Relaxed point defects in Sb3AsS6 (Pmc21)

Each is one defect in a periodic cell, named by the atoms that it adds and removes. Nearby atoms may have rearranged, and its site needn't be the most stable one. Unless it was free, the lattice is the bulk crystal's, which may come from another functional.

Cl in place of one S atom (As6ClS35Sb18, charge +1), loosely relaxed in r2SCAN+rVV10:
60
Lattice="0 -11.0605 0 -11.2973 0 0 0 0 -11.5285" pbc="T T T"
S -7.602 -4.413 -11.515
S -3.688 -4.395 -11.497
S -11.285 -4.189 -11.361
S -9.401 -8.932 -10.461
S -1.851 -8.948 -10.454
S -5.62 -8.835 -10.445
Sb -9.446 -2.493 -10.236
Sb -1.831 -2.508 -10.238
Sb -5.637 -2.252 -10.106
S -11.282 -0.737 -9.594
S -7.497 -0.635 -9.547
S -3.78 -0.647 -9.546
S -9.392 -6.091 -8.599
S -5.626 -6.089 -8.583
S -1.863 -6.091 -8.599
Sb -11.278 -7.899 -7.862
Sb -7.505 -7.891 -7.868
Sb -3.75 -7.897 -7.868
S -11.261 -3.467 -7.595
S -7.497 -3.479 -7.558
S -3.739 -3.482 -7.556
S -5.632 -9.587 -6.752
As -9.378 -4.741 -6.772
As -1.868 -4.745 -6.771
S -9.396 -9.594 -6.737
S -1.871 -9.603 -6.745
As -5.623 -4.774 -6.735
Sb -7.543 -0.909 -5.756
Sb -0.008 -0.907 -5.769
S -7.52 -6.808 -5.655
S -3.753 -6.804 -5.658
Sb -3.767 -0.906 -5.746
S -11.288 -6.829 -5.644
S -9.425 -2.185 -4.681
S -5.662 -2.179 -4.667
S -1.888 -2.184 -4.676
Sb -9.419 -8.584 -4.475
Sb -5.643 -8.575 -4.499
Sb -1.867 -8.589 -4.482
S -11.293 -10.362 -3.813
S -3.769 -10.35 -3.8
S -7.524 -10.347 -3.807
S -5.64 -4.976 -2.854
S -9.422 -4.977 -2.806
S -1.871 -4.977 -2.798
Sb -7.512 -3.166 -2.178
Sb -3.771 -3.177 -2.158
Sb -11.294 -3.123 -2.083
Cl -0.087 -7.684 -1.814
S -3.81 -7.552 -1.762
S -7.477 -7.54 -1.768
As -5.64 -6.305 -0.977
S -5.649 -1.584 -0.959
S -9.367 -1.479 -0.973
S -1.909 -1.475 -0.962
As -9.108 -6.089 -0.866
As -2.157 -6.119 -0.869
Sb -11.271 -10.191 -0.06
Sb -7.492 -10.087 -0.034
Sb -3.757 -10.096 -0.036

Cl in place of one S atom (As6ClS35Sb18, charge -1), loosely relaxed in r2SCAN+rVV10:
60
Lattice="0 -11.0605 0 -11.2973 0 0 0 0 -11.5285" pbc="T T T"
Sb -7.459 -10.219 -11.515
Sb -3.77 -10.221 -11.51
S -11.284 -4.257 -11.418
S -9.355 -9.011 -10.423
S -1.887 -9.007 -10.423
S -5.617 -8.932 -10.405
Sb -9.42 -2.511 -10.273
Sb -1.823 -2.523 -10.282
Sb -5.621 -2.505 -9.848
S -11.28 -0.755 -9.547
S -7.464 -0.763 -9.492
S -3.797 -0.769 -9.484
S -5.62 -5.959 -8.71
S -9.453 -6.169 -8.503
S -1.81 -6.165 -8.493
Sb -11.276 -8.021 -7.812
Sb -7.472 -7.776 -7.804
Sb -3.79 -7.782 -7.814
S -8.027 -3.336 -7.665
S -11.285 -3.505 -7.573
S -3.239 -3.341 -7.646
As -5.605 -4.041 -7.354
S -9.334 -9.609 -6.716
S -5.644 -9.631 -6.709
S -1.939 -9.629 -6.715
As -9.499 -4.691 -6.711
As -1.754 -4.704 -6.694
Sb -7.567 -0.862 -5.754
Sb -3.76 -0.851 -5.757
Sb -0.007 -0.869 -5.734
S -11.293 -6.974 -5.583
S -7.482 -6.807 -5.566
S -3.795 -6.825 -5.569
S -5.663 -2.24 -4.811
S -9.443 -2.175 -4.657
S -1.865 -2.164 -4.662
Sb -9.409 -8.572 -4.453
Sb -5.66 -8.565 -4.491
Sb -1.905 -8.58 -4.458
S -11.294 -10.365 -3.799
S -7.534 -10.387 -3.772
S -3.776 -10.39 -3.77
S -5.647 -4.926 -2.857
S -9.429 -5.019 -2.847
S -1.864 -5.021 -2.843
Sb -11.286 -3.249 -2.154
Sb -3.82 -3.058 -2.178
Sb -7.452 -3.036 -2.174
Cl -0.024 -7.783 -1.769
S -7.463 -7.537 -1.769
S -3.838 -7.544 -1.756
S -5.639 -1.558 -1.105
As -5.653 -6.273 -1.003
S -1.897 -1.456 -1.009
S -9.377 -1.447 -1.01
As -9.105 -6.066 -0.891
As -2.186 -6.088 -0.89
Sb -11.265 -10.231 -0.025
S -7.611 -4.387 -0.014
S -3.671 -4.389 -0.018

Cl in place of one S atom (As6ClS35Sb18, atomic moments summing to 0.5 μB), relaxed in r2SCAN+rVV10:
60
Lattice="0 -11.0605 0 -11.2973 0 0 0 0 -11.5285" pbc="T T T"
S -7.492 -4.161 -11.359
S -0.031 -4.16 -11.354
S -3.758 -4.076 -11.339
S -5.659 -8.9 -10.539
S -1.842 -8.901 -10.535
Cl -9.401 -8.847 -10.46
Sb -9.396 -2.556 -10.226
Sb -5.618 -2.409 -10.195
Sb -1.881 -2.415 -10.187
S -11.235 -0.658 -9.523
S -7.569 -0.652 -9.536
S -3.754 -0.621 -9.535
S -9.41 -6.085 -8.589
S -5.645 -6.104 -8.588
S -1.878 -6.103 -8.585
Sb -7.519 -7.892 -7.859
Sb -3.759 -7.917 -7.87
Sb 0 -7.893 -7.858
S -11.289 -3.479 -7.6
S -7.506 -3.477 -7.601
S -3.746 -3.484 -7.614
As -9.42 -4.73 -6.772
As -5.658 -4.727 -6.772
As -1.89 -4.727 -6.77
S -9.414 -9.617 -6.732
S -5.653 -9.605 -6.748
S -1.879 -9.604 -6.748
Sb -7.552 -0.893 -5.764
Sb -3.786 -0.905 -5.786
Sb -0.022 -0.898 -5.763
S -11.295 -6.833 -5.632
S -7.536 -6.83 -5.633
S -3.766 -6.849 -5.645
S -9.437 -2.18 -4.694
S -5.663 -2.186 -4.711
S -1.914 -2.186 -4.705
Sb -9.429 -8.588 -4.475
Sb -5.655 -8.587 -4.479
Sb -1.907 -8.589 -4.479
S -7.534 -10.371 -3.8
S -3.777 -10.371 -3.821
S -0.017 -10.372 -3.8
S -5.632 -4.971 -2.784
S -1.919 -4.973 -2.788
S -9.424 -4.901 -2.798
Sb -3.778 -3.31 -2.137
Sb -11.295 -3.133 -2.063
Sb -7.549 -3.142 -2.069
S -11.267 -7.56 -1.874
S -7.535 -7.563 -1.863
S -3.761 -7.621 -1.858
As -5.699 -6.488 -1.001
As -1.921 -6.487 -1.013
As -9.466 -6.377 -1.046
S -9.414 -1.474 -0.958
S -5.701 -1.284 -0.902
S -1.814 -1.272 -0.892
Sb -7.388 -10.37 -0.071
Sb -0.109 -10.39 -0.064
Sb -3.74 -10.155 -0.044

Si in place of one As atom (As5S36Sb18Si, charge +1), loosely relaxed in r2SCAN+rVV10:
60
Lattice="0 -11.0605 0 -11.2973 0 0 0 0 -11.5285" pbc="T T T"
Sb -0.022 -10.196 -11.469
S -3.805 -4.427 -11.485
S -7.462 -4.148 -11.344
S -5.665 -8.927 -10.466
S -1.876 -8.802 -10.482
S -9.484 -9.064 -10.254
Sb -9.297 -2.499 -10.248
Sb -5.689 -2.518 -10.226
Sb -1.912 -2.261 -10.024
S -7.53 -0.756 -9.634
S -0.065 -0.666 -9.464
S -3.728 -0.612 -9.537
S -9.41 -6.081 -8.587
S -5.646 -6.059 -8.602
S -1.886 -6.075 -8.566
Sb -7.536 -7.875 -7.856
Sb -3.761 -7.871 -7.875
Sb -0.009 -7.878 -7.866
S -7.525 -3.453 -7.571
S -3.733 -3.455 -7.525
S -0.009 -3.482 -7.535
S -1.899 -9.573 -6.77
As -5.643 -4.738 -6.761
S -9.41 -9.595 -6.74
S -5.655 -9.57 -6.711
As -9.405 -4.757 -6.749
As -1.864 -4.745 -6.712
Sb -0.035 -0.879 -5.766
S -7.54 -6.784 -5.654
S -3.795 -6.8 -5.653
S -0.005 -6.804 -5.652
Sb -7.556 -0.857 -5.749
Sb -3.802 -0.914 -5.725
S -9.452 -2.124 -4.698
S -5.697 -2.174 -4.65
S -1.91 -2.154 -4.632
Sb -9.411 -8.597 -4.475
Sb -1.889 -8.56 -4.514
Sb -5.646 -8.544 -4.462
S -7.543 -10.333 -3.769
S -3.788 -10.322 -3.795
S -0.025 -10.334 -3.817
S -9.387 -4.987 -3.168
S -1.872 -5.026 -2.867
S -5.651 -4.961 -2.78
Sb -11.162 -3.367 -2.219
Sb -3.632 -3.166 -2.129
Sb -7.397 -3.043 -2.066
S -0.091 -7.674 -1.855
S -3.744 -7.546 -1.754
Si -9.746 -6.299 -1.536
S -8.003 -7.426 -1.397
As -1.851 -6.361 -0.986
S -9.458 -1.503 -0.967
S -5.576 -1.476 -0.976
S -1.805 -1.683 -0.888
As -5.356 -6.06 -0.84
S -10.782 -4.863 -0.18
Sb -7.622 -10.017 -0.079
Sb -3.742 -10.083 -0.042

Si in place of one As atom (As5S36Sb18Si, atomic moments summing to 0.6 μB), relaxed in r2SCAN+rVV10:
60
Lattice="0 -11.0605 0 -11.2973 0 0 0 0 -11.5285" pbc="T T T"
Sb -11.273 -10.174 -11.489
Sb -7.528 -10.172 -11.493
S -11.241 -4.326 -11.489
S -7.588 -4.31 -11.48
S -3.767 -4.3 -11.447
S -5.628 -8.911 -10.433
S -1.872 -8.906 -10.429
S -9.402 -8.967 -10.349
Sb -9.411 -2.546 -10.275
Sb -5.647 -2.53 -10.263
Sb -1.88 -2.516 -10.256
S -7.516 -0.769 -9.584
S -3.764 -0.757 -9.598
S -0.013 -0.763 -9.575
S -9.397 -6.069 -8.584
S -5.628 -6.069 -8.585
S -1.863 -6.069 -8.582
Sb -11.276 -7.876 -7.865
Sb -7.512 -7.874 -7.862
Sb -3.744 -7.879 -7.863
S -11.27 -3.467 -7.558
S -7.501 -3.467 -7.559
S -3.736 -3.462 -7.561
S -9.4 -9.567 -6.734
S -5.634 -9.557 -6.732
S -1.873 -9.559 -6.733
As -9.385 -4.742 -6.742
As -5.624 -4.738 -6.746
As -1.853 -4.735 -6.745
Sb -7.535 -0.866 -5.782
Sb -3.778 -0.89 -5.787
Sb -0.018 -0.867 -5.783
S -11.288 -6.792 -5.646
S -7.522 -6.79 -5.644
S -3.757 -6.8 -5.64
S -9.427 -2.118 -4.705
S -5.661 -2.145 -4.689
S -1.899 -2.143 -4.687
Sb -9.407 -8.566 -4.464
Sb -5.633 -8.557 -4.46
Sb -1.88 -8.555 -4.465
S -7.527 -10.332 -3.805
S -3.762 -10.332 -3.819
S -0.003 -10.331 -3.807
S -9.417 -4.92 -2.943
S -5.673 -4.991 -2.849
S -1.882 -4.991 -2.848
Sb -7.53 -3.153 -2.142
Sb -3.776 -3.178 -2.118
Sb -0.01 -3.161 -2.144
S -3.789 -7.584 -1.777
S -11.198 -7.538 -1.681
S -7.668 -7.531 -1.682
Si -9.438 -6.234 -1.234
As -5.689 -6.286 -0.983
As -1.873 -6.284 -0.982
S -9.42 -1.478 -0.985
S -5.641 -1.496 -0.986
S -1.893 -1.5 -0.987
Sb -3.745 -10.152 -0.019

Si in place of one As atom (As11S72Sb36Si, charge -1), relaxed in r2SCAN+rVV10:
120
Lattice="11.2973 11.0605 0 11.2973 -11.0605 0 0 11.0605 -11.5285" pbc="T T T"
S 7.537 6.82 -11.404
S 11.3 6.806 -11.411
S 15.059 6.806 -11.412
S 7.526 17.882 -11.403
S 11.296 17.864 -11.389
S 15.065 17.863 -11.395
S 9.423 2.161 -10.454
S 5.648 13.222 -10.452
S 13.185 2.16 -10.45
S 9.415 13.233 -10.448
S 13.184 13.215 -10.428
S 16.953 13.234 -10.448
Sb 1.885 8.552 -10.253
Sb 5.635 8.554 -10.265
Sb 13.182 8.606 -10.251
Sb 20.73 8.555 -10.267
Sb 9.413 8.587 -10.244
Sb 16.952 8.583 -10.243
S 11.298 -0.715 -9.577
S 3.769 10.346 -9.579
S 7.539 10.353 -9.575
S 11.298 10.367 -9.592
S 15.063 10.366 -9.591
S 18.822 10.352 -9.574
S 5.653 4.965 -8.584
S 9.419 4.963 -8.582
S 13.183 4.962 -8.58
S 16.946 4.964 -8.581
S 9.416 16.025 -8.586
S 13.185 16.03 -8.587
Sb 7.536 3.152 -7.862
Sb 11.298 3.152 -7.864
Sb 15.067 3.153 -7.862
Sb 7.53 14.214 -7.861
Sb 11.3 14.222 -7.87
Sb 15.066 14.223 -7.868
S 11.302 -3.491 -7.57
S 3.769 7.569 -7.566
S 7.536 7.569 -7.569
S 11.302 7.569 -7.566
S 15.065 7.57 -7.566
S 18.833 7.569 -7.569
S 9.414 12.523 -6.751
S 13.182 12.524 -6.751
S 5.653 1.462 -6.75
S 9.418 1.462 -6.747
S 13.181 1.468 -6.738
S 16.946 1.462 -6.746
As 1.885 6.298 -6.744
As 5.651 6.298 -6.745
As 9.415 6.3 -6.746
As 13.182 6.297 -6.742
As 16.95 6.302 -6.745
As 20.714 6.297 -6.747
Sb 7.534 -0.92 -5.795
Sb 11.296 -0.919 -5.795
Sb 15.063 -0.917 -5.795
Sb 7.534 10.14 -5.794
Sb 11.297 10.139 -5.803
Sb 15.062 10.141 -5.802
S 3.766 4.238 -5.646
S 7.531 4.24 -5.646
S 11.299 4.234 -5.641
S 15.065 4.234 -5.639
S 18.833 4.242 -5.646
S 11.3 15.297 -5.648
S 9.416 -2.179 -4.693
S 13.178 -2.171 -4.69
S 5.645 8.884 -4.694
S 9.416 8.878 -4.693
S 13.178 8.883 -4.697
S 16.944 8.881 -4.696
Sb 1.884 2.464 -4.48
Sb 5.655 2.467 -4.479
Sb 9.424 2.465 -4.467
Sb 13.182 2.483 -4.474
Sb 16.942 2.469 -4.467
Sb 20.709 2.465 -4.48
S 3.766 0.689 -3.829
S 7.529 0.685 -3.822
S 11.298 0.694 -3.824
S 15.063 0.696 -3.825
S 18.832 0.686 -3.822
S 11.297 11.748 -3.829
S 9.409 -4.978 -2.825
S 13.179 -4.98 -2.831
S 5.653 6.082 -2.825
S 9.413 6.061 -2.817
S 13.18 6.052 -2.794
S 16.946 6.063 -2.82
Sb 7.509 -3.167 -2.092
Sb 11.292 -3.17 -2.091
Sb 15.064 -3.17 -2.092
Sb 11.319 7.816 -2.115
Sb 15.038 7.82 -2.119
Sb 7.552 7.893 -2.093
S 11.3 -7.596 -1.812
S 7.502 3.446 -1.827
S 18.853 3.447 -1.826
S 3.759 3.465 -1.813
S 11.25 3.462 -1.8
S 15.102 3.467 -1.802
As 9.406 -6.33 -1.001
As 13.177 -6.317 -0.997
S 5.65 -1.468 -0.984
S 9.417 -1.467 -0.984
S 13.18 -1.464 -0.993
S 16.942 -1.47 -0.983
As 5.649 4.729 -1.002
As 9.443 4.666 -1.004
As 16.911 4.671 -1.006
S 9.413 9.594 -0.985
S 13.18 9.563 -0.987
Si 13.18 4.756 -0.931
Sb 11.307 -10.176 -0.011
Sb 3.77 0.884 -0.012
Sb 7.534 0.889 -0.011
Sb 11.306 0.942 -0.035
Sb 15.066 0.938 -0.032
Sb 18.838 0.887 -0.01

Ta in place of one Sb atom (As6S36Sb17Ta, charge +2), loosely relaxed in r2SCAN+rVV10:
60
Lattice="0 -11.0605 0 -11.2973 0 0 0 0 -11.5285" pbc="T T T"
Sb -3.763 -10.074 -11.515
S -7.502 -4.192 -11.414
S -0.037 -4.198 -11.407
S -9.418 -8.922 -10.478
S -5.698 -8.784 -10.526
S -1.822 -8.783 -10.523
Sb -9.419 -2.653 -10.293
Sb -5.687 -2.316 -10.176
Sb -1.846 -2.331 -10.176
S -7.51 -0.703 -9.577
S -0.029 -0.711 -9.57
S -3.763 -0.565 -9.516
S -9.408 -6.117 -8.479
S -5.721 -6.156 -8.411
S -1.803 -6.145 -8.391
Sb -3.756 -7.907 -7.802
Sb -11.216 -7.985 -7.719
Sb -7.591 -7.993 -7.724
S -11.286 -3.477 -7.525
S -7.502 -3.472 -7.53
S -3.751 -3.532 -7.516
S -5.649 -9.608 -6.675
S -1.872 -9.605 -6.677
As -9.402 -4.717 -6.701
As -5.647 -4.724 -6.651
As -1.882 -4.711 -6.632
S -9.405 -9.603 -6.465
Sb -11.268 -0.857 -5.781
Sb -3.771 -0.853 -5.764
Sb -7.579 -0.846 -5.765
S -3.77 -6.876 -5.548
S -11.111 -7.01 -5.405
S -7.699 -7.014 -5.407
S -9.425 -2.156 -4.685
S -5.656 -2.089 -4.653
S -1.882 -2.096 -4.658
Sb -5.636 -8.593 -4.411
Sb -1.9 -8.6 -4.41
Ta -9.409 -8.504 -4.164
S -3.764 -10.366 -3.76
S -11.17 -10.293 -3.807
S -7.664 -10.303 -3.79
S -5.686 -4.89 -2.953
S -1.868 -4.9 -2.944
S -9.422 -4.829 -2.883
S -10.944 -7.785 -2.265
Sb -3.786 -3.072 -2.275
S -7.851 -7.766 -2.25
Sb -7.557 -3.088 -2.115
Sb -0.008 -3.09 -2.103
S -3.796 -7.501 -1.849
As -9.406 -6.426 -1.247
As -5.484 -6.097 -1.073
As -2.109 -6.101 -1.066
S -5.554 -1.479 -0.967
S -1.982 -1.486 -0.967
S -9.419 -1.464 -0.942
S -3.78 -4.627 -0.12
Sb -0.013 -10.157 -0.034
Sb -7.525 -10.146 -0.039

Ta in place of one Sb atom (As6S36Sb17Ta, charge +4), loosely relaxed in r2SCAN+rVV10:
60
Lattice="0 -11.0605 0 -11.2973 0 0 0 0 -11.5285" pbc="T T T"
Sb -3.726 -10.054 -11.509
S -7.486 -4.235 -11.409
S -0.017 -4.222 -11.445
S -9.367 -8.922 -10.464
S -5.667 -8.782 -10.498
S -1.794 -8.774 -10.487
Sb -9.383 -2.654 -10.367
Sb -5.642 -2.305 -10.207
Sb -1.81 -2.304 -10.201
S -7.483 -0.723 -9.583
S -0.006 -0.701 -9.552
S -3.742 -0.576 -9.509
S -5.727 -6.151 -8.462
S -9.492 -6.04 -8.5
S -1.732 -6.197 -8.387
Sb -3.79 -8.071 -7.867
Sb -11.266 -7.822 -7.751
Sb -7.569 -7.832 -7.748
S -7.738 -3.577 -7.615
S -0.067 -3.372 -7.577
S -3.617 -3.705 -7.521
S -1.965 -9.586 -6.67
S -5.686 -9.511 -6.742
As -9.542 -4.645 -6.685
As -1.741 -4.659 -6.608
As -5.29 -5.026 -6.528
Sb -7.539 -1.529 -6.203
S -9.07 -9.755 -6.006
Sb -11.259 -0.83 -5.763
Sb -3.802 -0.84 -5.776
S -3.872 -6.747 -5.665
S -11.159 -6.98 -5.388
S -7.738 -6.851 -5.409
S -9.426 -2.165 -4.704
S -5.674 -2.178 -4.708
S -1.883 -2.064 -4.693
Sb -5.746 -8.4 -4.516
S -7.981 -10.102 -4.3
Sb -1.93 -8.778 -4.325
Ta -9.552 -8.259 -4.014
S -3.876 -10.383 -3.784
S -11.25 -10.251 -3.71
S -1.837 -4.92 -2.967
S -5.664 -4.958 -2.926
S -9.415 -4.886 -2.904
Sb -3.724 -3.119 -2.275
S -7.948 -7.813 -2.22
S -11.089 -7.703 -2.104
Sb -11.28 -3.106 -2.128
Sb -7.517 -3.148 -2.113
S -3.746 -7.529 -1.847
As -9.439 -6.379 -1.172
As -2.03 -6.135 -1.088
As -5.399 -6.113 -1.018
S -5.523 -1.525 -1.001
S -1.959 -1.514 -1.014
S -9.396 -1.45 -1.003
S -3.745 -4.631 -0.139
Sb -11.27 -10.161 -0.007
Sb -7.488 -10.159 -0.021

Ta in place of one Sb atom (As6S36Sb17Ta), loosely relaxed in r2SCAN+rVV10:
60
Lattice="0 -11.0605 0 -11.2973 0 0 0 0 -11.5285" pbc="T T T"
Sb -7.585 -10.183 -11.513
Sb -0.018 -10.079 -11.506
Sb -3.784 -10.181 -11.441
S -7.523 -4.225 -11.368
S -3.891 -4.132 -11.361
S -0.031 -4.122 -11.38
S -5.703 -8.768 -10.588
S -9.467 -8.767 -10.472
S -1.888 -8.824 -10.392
Sb -5.755 -2.491 -10.28
Sb -1.959 -2.456 -10.226
Sb -9.459 -2.433 -10.245
S -0.028 -0.666 -9.589
S -3.793 -0.673 -9.494
S -7.6 -0.613 -9.53
S -5.653 -6.159 -8.53
S -9.308 -5.989 -8.422
S -1.686 -6.037 -8.44
Sb -3.652 -8.1 -7.868
Sb -7.299 -8.031 -7.867
Sb -11.089 -7.727 -7.755
S -7.391 -3.394 -7.571
S -3.834 -3.619 -7.474
S -10.904 -3.273 -7.504
S -5.486 -9.643 -6.98
S -9.276 -9.742 -6.734
S -1.817 -9.608 -6.748
As -5.692 -4.788 -6.711
As -9.242 -4.548 -6.646
As -2.194 -4.97 -6.53
Sb -11.146 -1.171 -6.008
Sb -7.37 -0.859 -5.811
S -3.648 -6.737 -5.691
Sb -3.647 -0.812 -5.708
S -7.556 -7.067 -5.513
S -10.973 -6.996 -5.338
S -1.753 -2.168 -4.723
S -5.556 -2.088 -4.651
Ta -9.39 -8.73 -4.629
S -9.254 -2.045 -4.632
Sb -1.805 -8.691 -4.415
Sb -5.66 -8.413 -4.326
S -11.071 -10.2 -3.86
S -7.455 -10.217 -3.875
S -3.635 -10.389 -3.71
S -5.634 -4.954 -3.055
S -9.534 -4.849 -2.859
S -1.954 -4.821 -2.724
S -8.592 -7.997 -2.36
Sb -3.855 -3.125 -2.077
Sb -0.065 -3.023 -2.06
Sb -7.578 -3.203 -2.044
S -3.515 -7.624 -1.919
As -5.712 -6.896 -1.857
S -0.346 -7.478 -1.79
As -9.7 -6.424 -1.193
S -9.402 -1.395 -0.992
As -2.026 -6.209 -0.881
S -1.972 -1.403 -0.937
S -5.729 -1.332 -0.93

Ta in place of one Sb atom (As6S36Sb17Ta, charge +1, atomic moments summing to 0.5 μB), loosely relaxed in r2SCAN+rVV10:
60
Lattice="0 -11.0605 0 -11.2973 0 0 0 0 -11.5285" pbc="T T T"
Sb -7.53 -10.169 -11.517
Sb -11.277 -10.101 -11.513
Sb -3.739 -10.108 -11.435
S -7.513 -4.164 -11.356
S -11.264 -4.127 -11.384
S -3.787 -4.101 -11.368
S -9.397 -8.766 -10.521
S -5.641 -8.794 -10.468
S -1.833 -8.778 -10.395
Sb -9.435 -2.413 -10.258
Sb -5.695 -2.446 -10.252
Sb -1.905 -2.417 -10.207
S -11.287 -0.619 -9.557
S -7.53 -0.6 -9.535
S -3.749 -0.631 -9.495
S -9.373 -6.071 -8.473
S -5.684 -6.14 -8.536
S -1.775 -6.095 -8.436
Sb -3.691 -7.967 -7.913
Sb -7.479 -7.922 -7.915
Sb -11.192 -7.932 -7.769
S -7.441 -3.455 -7.612
S -10.96 -3.353 -7.568
S -3.853 -3.634 -7.486
S -9.317 -9.728 -6.788
S -1.853 -9.595 -6.757
S -5.529 -9.559 -6.747
As -5.721 -4.786 -6.7
As -9.298 -4.617 -6.684
As -2.236 -5.001 -6.513
Sb -11.191 -1.202 -6.051
Sb -7.437 -0.976 -5.907
Sb -3.687 -0.904 -5.787
S -3.683 -6.733 -5.692
S -7.618 -7.086 -5.556
S -11.051 -7.049 -5.38
S -1.79 -2.184 -4.745
S -9.313 -2.126 -4.706
S -5.598 -2.15 -4.705
Ta -9.424 -8.718 -4.631
Sb -5.735 -8.687 -4.434
Sb -1.815 -8.714 -4.43
S -7.56 -10.38 -3.941
S -11.102 -10.233 -3.878
S -3.72 -10.424 -3.799
S -9.485 -4.851 -2.901
S -5.611 -4.904 -2.823
S -1.896 -4.805 -2.753
S -8.462 -8.043 -2.462
Sb -11.295 -3.044 -2.068
Sb -3.778 -3.036 -2.07
Sb -7.527 -3.148 -2.048
S -0.29 -7.515 -1.858
S -3.669 -7.5 -1.812
As -9.617 -6.464 -1.285
As -5.511 -6.366 -1.098
S -9.374 -1.312 -0.964
As -1.94 -6.198 -0.928
S -1.89 -1.363 -0.918
S -5.673 -1.349 -0.941

Ta in place of one Sb atom (As6S36Sb17Ta, charge +3, atomic moments summing to 0.7 μB), loosely relaxed in r2SCAN+rVV10:
60
Lattice="0 -11.0605 0 -11.2973 0 0 0 0 -11.5285" pbc="T T T"
Sb -3.71 -10.071 -11.503
S -11.293 -4.211 -11.431
S -7.452 -4.209 -11.391
S -9.365 -8.921 -10.453
S -5.65 -8.791 -10.514
S -1.778 -8.778 -10.485
Sb -9.352 -2.641 -10.335
Sb -5.623 -2.33 -10.193
Sb -1.796 -2.314 -10.189
S -11.294 -0.697 -9.554
S -7.461 -0.719 -9.579
S -3.72 -0.576 -9.499
S -1.77 -6.163 -8.4
S -9.487 -6.102 -8.439
S -5.721 -6.111 -8.435
Sb -3.812 -7.949 -7.871
Sb -11.254 -7.931 -7.665
Sb -7.629 -7.94 -7.727
S -7.797 -3.466 -7.56
S -0.064 -3.403 -7.567
S -3.632 -3.621 -7.45
S -5.673 -9.568 -6.747
S -1.975 -9.582 -6.691
As -9.534 -4.636 -6.666
As -1.774 -4.711 -6.627
S -9.431 -9.531 -6.465
As -5.298 -5.01 -6.512
Sb -7.605 -1.307 -6.116
Sb -3.822 -0.868 -5.786
Sb -0.007 -0.86 -5.809
S -3.889 -6.725 -5.659
S -11.191 -6.979 -5.361
S -7.742 -6.934 -5.406
S -9.466 -2.134 -4.687
S -5.732 -2.127 -4.707
S -1.892 -2.062 -4.665
Sb -5.841 -8.6 -4.473
Sb -1.927 -8.754 -4.366
Ta -9.501 -8.399 -4.152
S -7.846 -10.208 -4.052
S -3.856 -10.401 -3.787
S -11.227 -10.267 -3.79
S -1.804 -4.896 -2.974
S -9.383 -4.864 -2.903
S -5.645 -4.95 -2.921
S -7.997 -7.848 -2.256
Sb -3.683 -3.117 -2.262
S -11.082 -7.7 -2.142
Sb -11.228 -3.095 -2.115
Sb -7.488 -3.127 -2.101
S -3.692 -7.523 -1.862
As -9.436 -6.388 -1.204
As -1.942 -6.167 -1.126
As -5.335 -6.111 -1.027
S -5.506 -1.515 -0.978
S -1.935 -1.519 -1.001
S -9.369 -1.441 -0.984
S -3.709 -4.624 -0.142
Sb -7.482 -10.164 -0.031
Sb -11.261 -10.149 -0.013

Ta in place of one Sb atom (As6S36Sb17Ta, charge -2), relaxed in r2SCAN+rVV10:
60
Lattice="0 -11.0605 0 -11.2973 0 0 0 0 -11.5285" pbc="T T T"
Sb -3.698 -10.093 -11.518
S -7.516 -4.054 -11.373
S -11.284 -4.162 -11.325
S -3.662 -4.069 -11.332
S -1.801 -8.705 -10.605
S -9.341 -8.736 -10.477
S -5.606 -8.769 -10.432
Sb -9.435 -2.402 -10.285
Sb -5.599 -2.364 -10.258
Sb -1.866 -2.383 -10.151
S -7.504 -0.573 -9.617
S -11.243 -0.552 -9.545
S -3.738 -0.557 -9.534
S -5.922 -6.137 -8.366
S -1.912 -6.111 -8.393
S -9.312 -6.079 -8.348
Sb -7.648 -7.951 -7.756
Sb -0.204 -7.908 -7.792
Sb -3.802 -7.997 -7.716
S -3.613 -3.329 -7.685
S -7.584 -3.155 -7.745
S -0.15 -3.355 -7.587
S -1.952 -9.634 -6.97
S -9.546 -9.904 -6.785
S -5.643 -9.762 -6.697
As -6.273 -4.683 -6.652
As -1.967 -4.423 -6.692
As -8.808 -4.717 -6.592
Sb -0.093 -1.226 -6.013
Sb -7.625 -0.87 -5.766
Sb -3.801 -0.939 -5.826
S -3.907 -6.936 -5.473
S -11.189 -7.133 -5.439
S -7.798 -7.315 -5.299
Ta -9.567 -8.96 -4.67
S -9.494 -2.208 -4.724
S -1.932 -2.237 -4.681
S -5.728 -2.143 -4.718
Sb -5.617 -8.729 -4.414
Sb -1.908 -8.555 -4.345
S -0.037 -10.387 -3.916
S -7.79 -10.363 -3.76
S -3.765 -10.481 -3.749
S -1.901 -4.934 -3.003
S -9.311 -4.842 -2.869
S -5.602 -4.777 -2.709
S -10.234 -8.041 -2.35
Sb -7.504 -3.034 -2.086
Sb -0.009 -3.17 -2.024
Sb -3.684 -3.046 -2.032
S -4.059 -7.571 -1.909
S -7.22 -7.452 -1.829
As -1.862 -6.875 -1.83
As -9.177 -6.443 -1.211
S -9.438 -1.356 -0.997
S -5.578 -1.33 -0.98
As -5.574 -6.186 -0.874
S -1.812 -1.291 -0.933
Sb -11.218 -10.126 -0.013
Sb -7.48 -10.034 -0.006
